Relaxed structures from a DFT study of an O vacancy in a stack of amorphous Al2O3 between Mo(110) electrodes

They can include metastable forms and reference structures, such as a clean host or a free molecule. Learned potentials proposed many of the starting structures, and made any amorphous part.

A periodic cell (Al66Mo80O98), relaxed in r2SCAN:
244
Lattice="10.3305 0 0 -0.961 10.8722 0 0.2817 -0.5914 27.2371" pbc="T T T"
Mo 1.25 0.757 0.046
Mo 8.77 4.224 0.038
Mo 5.828 7.627 0.003
Mo 8.95 1.408 0.076
Mo 3.661 2.821 0.058
Mo 6.102 4.981 0.111
Mo 0.851 6.172 0.066
Mo 8.566 6.866 0.073
Mo 3.211 8.218 0.056
Mo 5.479 10.569 0.055
Mo 7.036 8.652 2.146
Mo 7.782 0.497 2.206
Mo 5.108 1.182 2.206
Mo 2.49 1.83 2.173
Mo -0.123 2.516 2.213
Mo 7.534 3.173 2.223
Mo 4.89 3.896 2.187
Mo 2.272 4.537 2.188
Mo -0.343 5.176 2.201
Mo 7.314 5.941 2.225
Mo 4.638 6.595 2.226
Mo 2.004 7.233 2.195
Mo -0.623 7.934 2.205
Mo 4.385 9.323 2.189
Mo 1.775 9.975 2.176
Mo -0.85 10.646 2.208
Mo 3.929 0.14 4.425
Mo 1.307 0.783 4.447
Mo 8.98 1.479 4.445
Mo 6.334 2.175 4.427
Mo 3.69 2.845 4.441
Mo 1.065 3.495 4.409
Mo 8.748 4.201 4.433
Mo 6.094 4.881 4.437
Mo 3.455 5.552 4.439
Mo 0.825 6.234 4.414
Mo 8.494 6.928 4.389
Mo 5.842 7.616 4.436
Mo 3.21 8.298 4.44
Mo 0.59 8.948 4.439
Mo 8.251 9.646 4.442
Mo 5.61 10.324 4.424
Mo -0.358 5.187 6.58
Mo 7.288 5.877 6.624
Mo 4.667 6.623 6.641
Mo -0.606 7.937 6.63
Mo 7.044 8.652 6.631
Mo -0.869 10.668 6.649
Mo 7.777 0.474 6.686
Mo 5.16 1.125 6.672
Mo 2.498 1.834 6.695
Mo -0.135 2.504 6.663
Mo 7.568 3.198 6.678
Mo 4.914 3.858 6.717
Mo 2.27 4.567 6.657
Mo 2.02 7.249 6.692
Mo 4.387 9.309 6.672
Mo 1.776 9.957 6.706
Mo 8.538 6.855 8.641
Mo 5.847 7.614 8.733
Mo 9.137 1.47 8.821
Mo 3.4 5.492 8.797
Mo 0.507 9.009 8.796
Mo 3.889 0.116 8.852
Mo 1.349 0.732 8.922
Mo 3.736 2.784 8.853
Mo 0.985 3.634 8.889
Mo 8.788 4.232 8.861
Mo 5.992 4.977 8.927
Mo 0.696 6.273 8.908
Mo 8.248 9.631 8.948
Mo 6.273 2.111 8.951
Mo 3.256 8.11 8.959
Mo 5.617 10.343 8.986
O 7.189 3.721 10.018
O 9.806 3.082 10.295
O 2.706 4.053 10.263
O 1.212 7.68 10.357
Al 8.204 7.791 11.014
O 3.947 -0.201 11.075
Al 7.787 0.526 11.058
O 1.109 1.024 11.066
Al 9.428 10.431 11.14
Al 4.919 1.441 11.17
O 5.526 5.033 11.225
Al 4.402 9.574 11.33
O 3.844 7.856 11.37
Al 5.225 6.705 11.531
Al 6.904 4.049 11.763
O 8.004 2.168 11.913
Al 2.559 3.499 11.932
Al 2.482 0.359 11.993
O 3.396 1.992 11.968
O 6.818 7.469 12.044
Al 0.731 7.993 12.038
Al 9.567 3.216 12.185
O 8.512 4.727 12.207
O 0.437 9.711 12.16
O 8.99 -0.233 12.308
O 9.417 7.351 12.378
O 0.927 3.737 12.571
O 5.817 1.133 12.755
O 4.128 9.609 13.172
O 6.299 3.55 13.401
O 3.23 4.212 13.435
Al 8.946 5.929 13.401
O 4.899 6.801 13.356
O 1.816 7.514 13.368
Al 3.562 7.958 13.445
Al 7.36 2.084 13.595
O 2.899 0.19 13.746
Al 6.499 7.428 13.805
Al 4.691 0.391 13.935
O 9.044 2.823 14.018
Al 7.814 10.3 13.999
Al 4.744 3.716 14.247
Al 1.549 4.42 14.225
O 0.088 5.644 14.308
O 7.569 6.196 14.538
O 6.786 8.978 14.489
O 7.615 0.649 14.655
O 9.367 10.547 14.898
O 4.545 2.107 15.016
Al 1.095 7.016 15.048
Al 0.837 10.534 14.991
O 1.122 3.051 15.248
O 5.149 5.068 15.346
O 3.781 7.851 15.326
O 2.282 5.678 15.416
O 1.186 8.876 15.581
O 4.918 -0.208 15.676
Al 9.626 3.22 15.677
Al 3.885 6.15 15.914
Al 6.92 -0.222 16.045
Al 6.832 5.329 16.105
O 7.969 3.854 16.249
O 2.19 0.856 16.29
Al 3.893 1.32 16.515
Al 3.682 9.1 16.518
Al 9.894 -0.078 16.622
O 0.26 6.92 16.715
O 9.793 1.682 16.837
O 7.458 9.925 16.803
Al 1.537 2.593 16.989
O 6.702 1.27 17.082
O 0.294 4.015 17.228
O 6.766 6.797 17.219
Al 0.703 8.497 17.367
O 5.217 9.434 17.399
O 3.318 2.752 17.53
Al 7.007 2.995 17.609
O 5.986 4.393 17.593
O 4.103 6.437 17.613
O -0.272 9.946 17.612
Al 6.788 8.489 17.69
Al 0.523 5.597 17.847
O 2.528 8.716 17.832
O 4.216 0.257 18.255
Al 5.928 0.519 18.487
Al 9.672 1.974 18.608
Al 5.468 5.712 18.679
O 8.348 3.109 18.871
O 1.815 6.26 18.887
O 1.01 2.328 18.973
Al 3.308 7.303 18.985
O 5.74 2.282 19.118
Al 4.092 3.028 19.122
O 9.505 0.347 19.224
O 9.73 5.766 19.247
O 0.374 8.368 19.218
O 7.407 8.651 19.347
Al 2.348 9.926 19.274
Al -0.47 9.929 19.48
O 4.045 4.696 19.686
Al 8.42 4.699 19.681
O 5.078 7.258 19.674
O 6.919 0.206 19.83
O 6.774 5.237 19.939
O 1.981 -0.044 19.987
Al 0.642 6.871 20.175
O 2.828 8.584 20.328
Al 7.484 10.286 20.378
Al 1.677 1.649 20.456
O 3.335 2.214 20.55
Al 6.482 7.77 20.663
Al 6.538 1.836 20.769
O 9.131 9.826 21.15
Al 3.308 5.09 21.275
O 8.148 1.744 21.447
O 8.97 4.466 21.383
O 2.08 6.369 21.382
O 5.758 3.294 21.54
O 6.452 9.334 21.548
O -0.375 7.34 21.594
O 5.306 0.852 21.715
Al 6.212 5.005 21.799
O 0.603 2.022 21.894
O 7.264 6.635 21.867
O 4.661 5.895 22.045
Al 9.29 2.837 22.121
Al 4.31 2.399 22.165
Al 8.922 6.085 22.166
Al 2.686 7.896 22.16
Al 5.08 10.217 22.161
O 3.019 3.791 22.461
Al -0.418 9.02 22.571
O 3.993 8.967 22.575
O 1.267 8.326 23.309
O 1.379 -0.303 23.466
Al 0.731 1.315 23.626
O 8.4 8.881 23.632
O 6.179 4.737 23.672
O 9.27 3.471 23.771
O 6.65 -0.492 23.891
O 4.513 2.107 23.93
Al 4.805 5.975 23.866
O 8.875 6.13 23.902
O 9.319 0.969 24
O 3.341 7.133 24.033
O 5.865 7.435 23.997
Al 2.392 3.975 24.153
Al 7.607 7.35 24.211
Al 7.495 10.315 24.212
O 1.161 5.316 24.27
Al 4.502 8.667 24.316
O 1.543 2.51 24.621
Al 5.404 0.746 24.819
O 6.794 2.034 24.805
Al 5.512 3.463 24.803
O 3.925 4.65 24.834
Al 1.678 7.013 24.8
Al 1.46 9.768 24.759
O 3.285 10.129 24.774
Al 9.778 4.866 24.884
Al 8.549 2.366 25.019
O 7.759 7.45 25.98
O 7.482 10.157 25.954
O 4.981 8.429 26.055
Mo 4.137 -0.374 27.136
Mo 1.303 2.826 27.064
Mo 3.767 4.98 27.114
Mo 0.885 8.38 27.109
Mo 6.587 1.74 27.166
Mo 8.591 8.98 27.231

A periodic cell (Al66Mo80O98), relaxed in r2SCAN:
244
Lattice="10.3305 0 0 -0.961 10.8722 0 0.2817 -0.5914 27.2371" pbc="T T T"
Mo 8.734 4.208 0.039
Mo 5.795 7.604 0.018
Mo 8.281 9.56 0.01
Mo 1.217 0.743 0.051
Mo 8.921 1.392 0.085
Mo 3.63 2.808 0.061
Mo 6.076 4.965 0.103
Mo 0.814 6.141 0.074
Mo 8.542 6.851 0.085
Mo 3.173 8.195 0.069
Mo 5.446 10.561 0.068
Mo 7.762 0.486 2.214
Mo 5.086 1.175 2.208
Mo 2.467 1.823 2.175
Mo -0.144 2.509 2.217
Mo 7.513 3.164 2.226
Mo 4.87 3.886 2.184
Mo 2.252 4.529 2.191
Mo -0.364 5.168 2.207
Mo 7.292 5.929 2.229
Mo 4.621 6.584 2.227
Mo 1.983 7.222 2.199
Mo -0.647 7.921 2.215
Mo 7.015 8.643 2.154
Mo 4.366 9.314 2.193
Mo 1.752 9.964 2.181
Mo -0.874 10.64 2.215
Mo 3.915 0.139 4.416
Mo 1.292 0.78 4.442
Mo 8.965 1.473 4.447
Mo 6.322 2.173 4.422
Mo 3.674 2.843 4.433
Mo 1.048 3.491 4.405
Mo 8.729 4.197 4.435
Mo 6.082 4.879 4.436
Mo 3.442 5.546 4.426
Mo 0.806 6.226 4.412
Mo 8.479 6.927 4.393
Mo 5.829 7.613 4.436
Mo 3.195 8.289 4.431
Mo 0.573 8.946 4.435
Mo 8.239 9.64 4.444
Mo 5.6 10.319 4.419
Mo 5.152 1.127 6.646
Mo 2.26 4.569 6.648
Mo -0.368 5.191 6.579
Mo 7.27 5.884 6.627
Mo 4.659 6.626 6.629
Mo -0.616 7.934 6.637
Mo 7.033 8.652 6.644
Mo 7.782 0.484 6.674
Mo 2.495 1.835 6.682
Mo -0.134 2.509 6.653
Mo 7.566 3.201 6.667
Mo 4.907 3.857 6.697
Mo 2 7.253 6.663
Mo 4.387 9.312 6.655
Mo 1.766 9.959 6.681
Mo -0.869 10.662 6.652
Mo 8.534 6.864 8.645
Mo 3.381 5.477 8.749
Mo 5.797 7.58 8.749
Mo 3.906 0.114 8.827
Mo 9.161 1.478 8.804
Mo 3.743 2.785 8.823
Mo 0.532 8.994 8.803
Mo 1.371 0.74 8.903
Mo 6.285 2.122 8.935
Mo 0.983 3.643 8.873
Mo 8.8 4.244 8.851
Mo 5.99 4.952 8.887
Mo 0.702 6.293 8.935
Mo 3.2 8.159 8.859
Mo 5.653 10.397 8.919
Mo 8.26 9.625 8.957
O 7.203 3.732 9.992
O 2.722 4.063 10.232
O 9.82 3.081 10.286
O 1.333 7.69 10.434
O 4.358 7.777 10.767
O 3.993 -0.188 11.044
Al 7.847 0.536 11.022
O 1.176 1.047 11.044
Al 8.32 7.749 11.023
Al 4.994 1.431 11.145
Al -0.827 10.446 11.111
Al 4.447 9.54 11.154
O 5.533 4.978 11.255
Al 5.356 6.629 11.624
Al 6.945 3.995 11.746
O 3.476 2.009 11.924
O 8.005 2.202 11.889
Al 2.628 3.503 11.889
Al 2.547 0.396 11.975
O 6.965 7.297 12.077
Al 0.808 8.046 12.091
Al 9.604 3.225 12.154
O 8.544 4.736 12.18
O 0.511 9.757 12.18
O 9.095 -0.147 12.276
O 9.524 7.355 12.421
O 0.989 3.703 12.544
O 5.886 1.084 12.761
O 4.058 9.453 12.949
O 4.896 6.944 13.347
O 6.335 3.537 13.41
O 3.284 4.205 13.409
Al 8.977 5.922 13.381
O 1.847 7.615 13.537
Al 7.418 2.083 13.589
O 3.012 0.262 13.747
Al 4.808 0.193 13.813
Al 6.584 7.443 13.806
Al 3.598 8.031 13.819
O 9.085 2.872 13.971
Al 7.967 10.336 13.955
Al 1.609 4.335 14.185
Al 4.797 3.756 14.273
O 0.125 5.576 14.294
O 6.941 9.002 14.35
O 7.815 0.69 14.633
O 7.635 6.212 14.566
O 9.518 10.53 14.905
Al 1.158 6.811 15.037
Al 1.927 -0.106 15.062
O 4.593 2.259 15.178
O 1.083 3.103 15.275
O 5.199 5.178 15.31
O 2.378 5.6 15.407
O 4.367 10.483 15.363
Al 9.611 3.255 15.639
O 3.804 7.899 15.58
O 1.682 9.368 15.896
Al 7.002 -0.165 15.973
Al 3.925 6.164 16.028
Al 6.871 5.352 16.084
O 7.981 3.876 16.208
O 2.105 1.102 16.332
Al 9.929 -0.063 16.594
Al 3.781 1.642 16.585
Al 3.534 9.463 16.648
O 0.442 7.088 16.665
O 7.498 9.904 16.717
O 9.797 1.711 16.829
O 6.877 1.296 17.067
Al 1.437 2.72 17.068
O 0.232 4.142 17.218
O 6.758 6.848 17.25
Al 0.874 8.662 17.361
O 5.244 9.557 17.513
O 4.298 0.302 17.634
O 3.186 2.982 17.621
Al 6.998 3.004 17.566
O 6.049 4.453 17.561
O 4.122 6.321 17.723
Al 6.791 8.581 17.729
O -0.363 9.878 17.663
Al 0.5 5.705 17.866
O 2.609 8.723 18.127
Al 5.916 0.468 18.326
Al 9.611 1.977 18.586
Al 5.673 5.869 18.582
O 8.305 3.119 18.873
O 1.78 6.262 18.95
O 5.595 2.285 19.024
O 0.933 2.361 18.982
Al 3.376 7.186 19.082
Al 4.005 3.138 19.195
O 9.67 5.835 19.241
O 9.428 0.401 19.274
O 0.401 8.39 19.34
O 7.69 8.653 19.293
Al 9.452 9.72 19.473
O 5.242 7.38 19.63
Al 8.402 4.702 19.674
Al 1.885 9.421 19.67
O 6.845 0.296 19.767
O 3.915 4.762 19.825
O 6.745 5.198 19.925
O 1.871 -0.109 20.063
Al 0.636 6.801 20.285
Al 1.605 1.589 20.433
O 3.25 2.21 20.562
Al 6.633 7.951 20.628
O 2.75 8.235 20.57
Al 8.397 -0.074 20.68
Al 6.381 1.828 20.677
O 9.016 9.913 21.256
O 8.075 1.649 21.429
O 8.936 4.448 21.372
Al 3.156 5.001 21.389
O 5.67 3.281 21.496
O 6.419 9.492 21.509
O 1.852 6.167 21.573
O 9.855 7.375 21.605
O 5.228 0.826 21.712
Al 6.069 5.047 21.724
O 7.195 6.675 21.812
O 0.516 1.983 21.883
Al 9.228 2.814 22.119
O 4.501 5.916 22.089
Al 4.237 2.358 22.191
Al 8.832 6.084 22.162
Al 4.97 10.188 22.201
Al 2.67 7.681 22.35
O 2.957 3.696 22.56
O 3.936 8.904 22.629
Al -0.485 9.024 22.617
O 1.199 8.258 23.397
O 1.339 -0.342 23.487
Al 0.676 1.274 23.617
O 6.111 4.712 23.605
O 8.331 8.855 23.663
O 9.196 3.441 23.76
O 4.489 2.069 23.95
Al 4.763 5.94 23.903
O 8.798 6.097 23.895
O 5.628 10.344 23.916
O 9.258 0.934 23.975
O 5.819 7.399 24.022
O 3.279 7.084 24.098
Al 7.432 10.29 24.237
Al 2.343 3.92 24.255
Al 7.559 7.328 24.253
O 1.107 5.269 24.352
Al 4.47 8.653 24.358
O 1.467 2.449 24.647
O 6.767 2.003 24.798
Al 5.502 3.438 24.788
Al 1.417 9.727 24.791
O 3.24 10.101 24.804
Al 5.361 0.724 24.863
O 3.902 4.614 24.865
Al 9.702 4.831 24.893
Al 1.599 6.975 24.887
Al 8.515 2.335 25.033
O 7.731 7.437 26.005
O 7.447 10.141 25.972
O 4.958 8.411 26.078
Mo 1.264 2.803 27.078
Mo 3.736 4.962 27.125
Mo 0.85 8.368 27.142
Mo 4.1 -0.389 27.151
Mo 6.557 1.727 27.174

A periodic cell (Al66Mo80O98), relaxed in r2SCAN:
244
Lattice="10.3305 0 0 -0.961 10.8722 0 0.2817 -0.5914 27.2371" pbc="T T T"
Mo 1.256 0.723 0.028
Mo 8.736 4.184 0.018
Mo 0.818 6.136 0.048
Mo 3.189 8.188 0.005
Mo 5.465 10.55 0.046
Mo 8.938 1.412 0.058
Mo 3.637 2.802 0.07
Mo 6.099 4.952 0.093
Mo 8.548 6.845 0.057
Mo 7.027 8.634 2.129
Mo 7.777 0.488 2.193
Mo 5.103 1.17 2.186
Mo 2.485 1.811 2.16
Mo -0.136 2.498 2.195
Mo 7.523 3.164 2.204
Mo 4.885 3.881 2.172
Mo 2.262 4.524 2.18
Mo -0.35 5.164 2.186
Mo 7.301 5.929 2.205
Mo 4.63 6.589 2.201
Mo 1.999 7.22 2.177
Mo -0.632 7.914 2.2
Mo 4.378 9.323 2.153
Mo 1.767 9.959 2.15
Mo -0.86 10.639 2.202
Mo 3.927 0.129 4.399
Mo 1.302 0.77 4.429
Mo 8.972 1.467 4.431
Mo 6.331 2.166 4.41
Mo 3.683 2.833 4.422
Mo 1.057 3.482 4.391
Mo 8.738 4.191 4.42
Mo 6.089 4.873 4.422
Mo 3.452 5.541 4.41
Mo 0.814 6.22 4.4
Mo 8.486 6.919 4.377
Mo 5.836 7.611 4.412
Mo 3.203 8.285 4.414
Mo 0.583 8.938 4.42
Mo 8.246 9.635 4.43
Mo 5.609 10.315 4.402
Mo 5.159 1.117 6.636
Mo -0.128 2.499 6.645
Mo 2.267 4.559 6.639
Mo -0.361 5.183 6.571
Mo 7.276 5.88 6.615
Mo 4.665 6.618 6.617
Mo -0.611 7.926 6.63
Mo 7.036 8.644 6.631
Mo 4.393 9.3 6.646
Mo -0.865 10.654 6.637
Mo 7.788 0.474 6.669
Mo 2.502 1.824 6.674
Mo 7.573 3.193 6.656
Mo 4.913 3.848 6.688
Mo 2.007 7.242 6.653
Mo 1.771 9.95 6.673
Mo 8.537 6.86 8.637
Mo 3.383 5.466 8.741
Mo 5.797 7.574 8.743
Mo 3.91 0.1 8.824
Mo 9.167 1.466 8.801
Mo 3.743 2.772 8.819
Mo 0.531 8.986 8.791
Mo 1.372 0.724 8.908
Mo 6.284 2.105 8.93
Mo 0.983 3.627 8.869
Mo 8.803 4.236 8.851
Mo 5.997 4.94 8.878
Mo 0.702 6.283 8.933
Mo 3.208 8.143 8.857
Mo 5.658 10.39 8.923
Mo 8.26 9.615 8.96
O 7.201 3.709 9.98
O 2.723 4.049 10.227
O 9.817 3.06 10.28
O 1.332 7.686 10.421
O 4.37 7.761 10.761
O 3.991 -0.219 11.036
O 1.185 1.019 11.024
Al 8.309 7.748 11.038
Al 7.834 0.544 11.053
Al 9.483 10.439 11.137
Al 4.988 1.408 11.153
O 5.544 4.992 11.204
Al 4.451 9.519 11.179
Al 6.944 3.998 11.74
Al 5.343 6.62 11.661
O 3.463 1.984 11.904
O 7.991 2.21 11.902
Al 2.619 3.482 11.891
Al 2.545 0.368 11.989
O 8.549 4.735 12.148
O 6.949 7.29 12.069
Al 0.814 8.031 12.098
Al 9.595 3.224 12.171
O 0.5 9.74 12.168
O 9.086 -0.107 12.301
O 9.528 7.333 12.389
O 0.982 3.689 12.539
O 5.878 1.057 12.754
O 4.061 9.428 12.963
O 6.303 3.534 13.379
O 3.287 4.178 13.395
Al 8.986 5.906 13.373
O 4.899 6.923 13.375
O 1.851 7.625 13.541
Al 7.408 2.106 13.618
O 3.006 0.24 13.754
Al 4.807 0.168 13.829
Al 6.605 7.424 13.83
Al 3.6 8.014 13.859
O 9.061 2.903 13.991
Al 7.939 10.375 13.998
Al 1.611 4.346 14.191
Al 4.79 3.754 14.287
O 0.138 5.588 14.28
O 6.984 8.992 14.293
O 7.637 6.157 14.518
O 7.766 0.724 14.698
O 10.459 -0.293 14.914
Al 1.918 -0.11 15.101
Al 1.167 6.816 15.062
O 4.611 2.267 15.203
O 1.053 3.132 15.281
O 5.194 5.129 15.357
O 2.412 5.611 15.35
O 4.36 10.494 15.389
O 3.817 7.892 15.615
Al 9.599 3.304 15.676
O 1.702 9.378 15.927
Al 6.946 -0.08 16.097
Al 6.842 5.408 16.13
Al 3.938 6.153 16.052
O 7.932 3.893 16.209
O 2.101 1.164 16.29
Al 9.9 -0.018 16.612
Al 3.763 1.653 16.593
O 0.472 7.117 16.664
Al 3.506 9.468 16.661
O 7.47 9.936 16.72
O 9.762 1.757 16.879
O 6.685 6.969 16.961
Al 1.39 2.73 17.09
O 6.792 1.301 17.248
O 0.24 4.174 17.233
Al 0.856 8.692 17.454
O 4.238 0.309 17.647
Al 7.035 3.029 17.555
Al 6.722 8.556 17.637
O 5.204 9.593 17.555
O -0.237 10.08 17.611
O 3.152 2.923 17.713
O 6.049 4.455 17.697
O 3.985 6.197 17.762
Al 0.328 5.766 17.917
O 2.628 8.732 18.164
Al 5.794 0.418 18.546
Al 9.527 1.919 18.674
O 8.256 3.115 18.887
Al 5.255 5.516 18.897
O 9.339 5.902 19.031
O 1.667 6.221 19.026
Al 3.203 7.208 19.011
O 0.853 2.321 19.078
O 0.175 8.336 19.137
O 9.359 0.268 19.212
O 5.512 2.148 19.283
Al 3.931 2.938 19.3
O 7.285 8.573 19.326
Al -0.52 9.933 19.456
Al 8.3 4.721 19.67
Al 2.539 9.874 19.749
O 4.9 7.161 19.779
O 3.923 4.598 19.867
O 1.943 -0.1 20.03
O 6.819 0.234 20.022
O 6.636 5.188 20.099
Al 0.814 7.147 20.327
Al 7.381 10.143 20.382
Al 1.553 1.57 20.517
O 2.291 8.266 20.596
O 3.21 2.108 20.715
Al 6.394 7.657 20.655
Al 6.452 1.861 20.905
O 9.038 9.847 21.161
O 9.074 4.564 21.317
Al 4.644 10.073 21.3
Al 3.196 5.05 21.439
O 8.08 1.984 21.459
O 6.244 9.217 21.482
O -0.376 7.459 21.634
O 5.603 3.281 21.661
O 1.925 6.2 21.672
Al 6.143 4.975 21.925
O 7.249 6.626 21.934
O 0.537 2.021 21.954
O 5.372 0.837 22.142
Al 9.305 2.961 22.09
Al 8.952 6.144 22.116
O 4.588 5.849 22.161
Al 4.15 2.43 22.272
Al 2.618 7.761 22.37
O 3.903 8.962 22.51
O 2.894 3.748 22.587
Al -0.473 9.073 22.591
O 1.359 -0.276 23.441
O 1.202 8.316 23.503
O 8.381 8.874 23.648
Al 0.652 1.322 23.659
O 9.234 3.481 23.775
O 6.149 4.726 23.778
O 8.897 6.134 23.867
O 4.354 2.163 24.03
Al 4.764 5.984 23.967
O 5.843 7.411 24.026
O 5.741 10.236 24.022
Al 5.475 0.702 24.061
O 9.268 0.946 24.057
O 3.309 7.149 24.088
Al 7.588 7.319 24.153
Al 4.61 8.781 24.202
Al 7.47 10.277 24.25
Al 2.345 3.944 24.287
O 1.139 5.303 24.443
O 6.699 1.966 24.7
O 1.451 2.486 24.716
Al 1.494 9.824 24.718
O 3.296 10.248 24.702
Al 5.457 3.414 24.857
O 3.883 4.66 24.91
Al 9.715 4.869 24.884
Al 1.652 7.022 24.879
Al 8.441 2.355 24.965
O 7.752 7.426 25.95
O 4.925 8.464 26.034
O 7.519 10.145 26.008
Mo 4.154 -0.37 27.088
Mo 1.278 2.799 27.054
Mo 3.754 4.983 27.117
Mo 0.867 8.378 27.149
Mo 6.562 1.695 27.167
Mo 6.092 7.035 27.204
Mo 8.601 8.936 27.229
